Relaxed structures: R3m ZrCl2(0001) on Immm Sr2PdO3(001)

4 cells of ZrCl2(0001) on 3 of Sr2PdO3(001), with [1-210] along [100]; the film is strained by +3.8% and +2.0% in the plane and −1.2% along its normal. The learned potential PET-MAD placed the film on the substrate, for up to three pairs of terminations. DFT then relaxed up to 6 Å on each side of the interface, with the rest of the substrate held and the rest of the film rigid, and the same atoms of each slab alone.

The interface (32 Cl, 36 O, 12 Pd, 24 Sr and 16 Zr atoms), relaxed in r2SCAN+rVV10:
120
Lattice="3.5184 0 0 0 11.9773 0 0 0 64" pbc="T T F"
O 1.761 1.996 7.553
O 1.761 5.989 7.553
O 1.761 9.981 7.553
Sr 3.515 3.991 7.692
Sr 3.515 7.983 7.692
Sr 3.515 11.976 7.692
O 1.753 -0.001 9.509
O 1.753 3.991 9.509
O 1.753 7.984 9.509
Pd 1.761 1.994 9.591
Pd 1.761 5.987 9.591
Pd 1.761 9.979 9.591
Sr 3.516 0 11.455
Sr 3.516 3.992 11.455
Sr 3.516 7.984 11.455
O 1.76 1.995 11.639
O 1.76 5.987 11.639
O 1.76 9.98 11.639
O 0 0 13.919
O 0 3.992 13.919
O 0 7.985 13.919
Sr 1.759 1.996 14.088
Sr 1.759 5.989 14.088
Sr 1.759 9.981 14.088
Pd 0 0 15.968
O 0 1.996 15.968
Pd 0 3.992 15.968
O 0 5.989 15.968
Pd 0 7.985 15.968
O 0 9.981 15.968
Sr 1.759 1.996 17.847
Sr 1.759 5.989 17.847
Sr 1.759 9.981 17.847
O 0 0 18.017
O 0 3.992 18.017
O 0 7.985 18.017
O 1.759 1.996 20.308
O 1.759 5.989 20.308
O 1.759 9.981 20.308
Sr 0 0 20.478
Sr 0 3.993 20.478
Sr 0 7.985 20.478
O 1.759 0 22.358
Pd 1.759 1.996 22.358
O 1.759 3.992 22.358
Pd 1.759 5.989 22.358
O 1.759 7.985 22.358
Pd 1.759 9.981 22.358
Sr 0 0 24.237
Sr 0 3.992 24.237
Sr 0 7.985 24.237
O 1.759 1.996 24.407
O 1.759 5.989 24.407
O 1.759 9.981 24.407
O 0.012 4.011 26.689
O 3.508 7.988 26.702
O 3.504 11.959 26.69
Sr 1.812 1.997 26.86
Sr 1.812 5.993 26.872
Sr 1.683 9.979 26.869
O 0.146 1.996 28.749
Pd 0.004 3.999 28.752
O 0.192 5.994 28.826
Pd 3.506 7.991 28.77
O 3.263 9.981 28.83
Pd 3.499 11.971 28.754
Sr 1.808 1.998 30.609
Sr 1.839 5.991 30.66
Sr 1.643 9.989 30.668
O 3.499 0.016 30.793
O 0.013 3.981 30.787
O 3.511 7.987 30.815
Cl 1.985 1.783 33.84
Cl 1.981 7.767 33.842
Cl 0.225 10.748 33.83
Cl 0.227 4.783 33.851
Zr 0.226 2.778 35.522
Zr 1.984 5.769 35.531
Zr 0.224 8.754 35.52
Zr 1.984 11.747 35.511
Cl 1.985 1.774 37.188
Cl 0.225 4.774 37.203
Cl 1.983 7.772 37.2
Cl 0.225 10.764 37.188
Cl 0.232 0.797 40.213
Cl 1.991 3.791 40.213
Cl 0.232 6.786 40.213
Cl 1.991 9.78 40.213
Zr 1.991 1.786 41.891
Zr 0.232 4.78 41.891
Zr 1.991 7.775 41.891
Zr 0.232 10.769 41.891
Cl 0.23 0.795 43.571
Cl 1.989 3.789 43.571
Cl 0.23 6.783 43.571
Cl 1.989 9.778 43.571
Cl 0.232 2.793 46.608
Cl 1.991 5.788 46.608
Cl 0.232 8.782 46.608
Cl 1.991 11.776 46.608
Zr 0.232 0.788 48.286
Zr 1.991 3.782 48.286
Zr 0.232 6.777 48.286
Zr 1.991 9.771 48.286
Cl 0.23 2.791 49.966
Cl 1.989 5.785 49.966
Cl 0.23 8.78 49.966
Cl 1.989 11.774 49.966
Cl 1.986 1.804 52.987
Cl 0.226 4.799 52.987
Cl 1.986 7.793 52.987
Cl 0.226 10.787 52.987
Zr 0.226 2.795 54.664
Zr 1.986 5.789 54.664
Zr 0.226 8.783 54.664
Zr 1.986 11.778 54.664
Cl 1.984 1.801 56.347
Cl 0.225 4.795 56.347
Cl 1.984 7.79 56.347
Cl 0.225 10.784 56.347

The strained slab of R3m ZrCl2(0001) alone (32 Cl and 16 Zr atoms), relaxed in r2SCAN+rVV10:
48
Lattice="3.5184 0 0 0 11.9773 0 0 0 35.84" pbc="T T F"
Cl 1.998 1.773 6.669
Cl 0.239 4.767 6.669
Cl 1.998 7.761 6.67
Cl 0.239 10.756 6.669
Zr 0.239 2.765 8.346
Zr 1.998 5.759 8.346
Zr 0.239 8.754 8.346
Zr 1.998 11.748 8.346
Cl 1.998 1.773 10.02
Cl 0.239 4.767 10.02
Cl 1.998 7.762 10.02
Cl 0.239 10.756 10.02
Cl 0.244 0.781 13.052
Cl 2.003 3.775 13.052
Cl 0.244 6.77 13.052
Cl 2.003 9.764 13.052
Zr 2.003 1.77 14.73
Zr 0.244 4.764 14.73
Zr 2.003 7.759 14.73
Zr 0.244 10.753 14.73
Cl 0.242 0.779 16.41
Cl 2.001 3.773 16.41
Cl 0.242 6.767 16.41
Cl 2.001 9.762 16.41
Cl 0.244 2.777 19.447
Cl 2.003 5.772 19.447
Cl 0.244 8.766 19.447
Cl 2.003 11.76 19.447
Zr 0.244 0.772 21.126
Zr 2.003 3.766 21.126
Zr 0.244 6.761 21.126
Zr 2.003 9.755 21.126
Cl 0.242 2.775 22.805
Cl 2.001 5.769 22.805
Cl 0.242 8.764 22.805
Cl 2.001 11.758 22.805
Cl 1.997 1.788 25.826
Cl 0.238 4.783 25.826
Cl 1.997 7.777 25.826
Cl 0.238 10.771 25.826
Zr 0.238 2.779 27.503
Zr 1.998 5.773 27.503
Zr 0.238 8.768 27.503
Zr 1.998 11.762 27.503
Cl 1.996 1.785 29.187
Cl 0.237 4.78 29.187
Cl 1.996 7.774 29.187
Cl 0.237 10.768 29.187
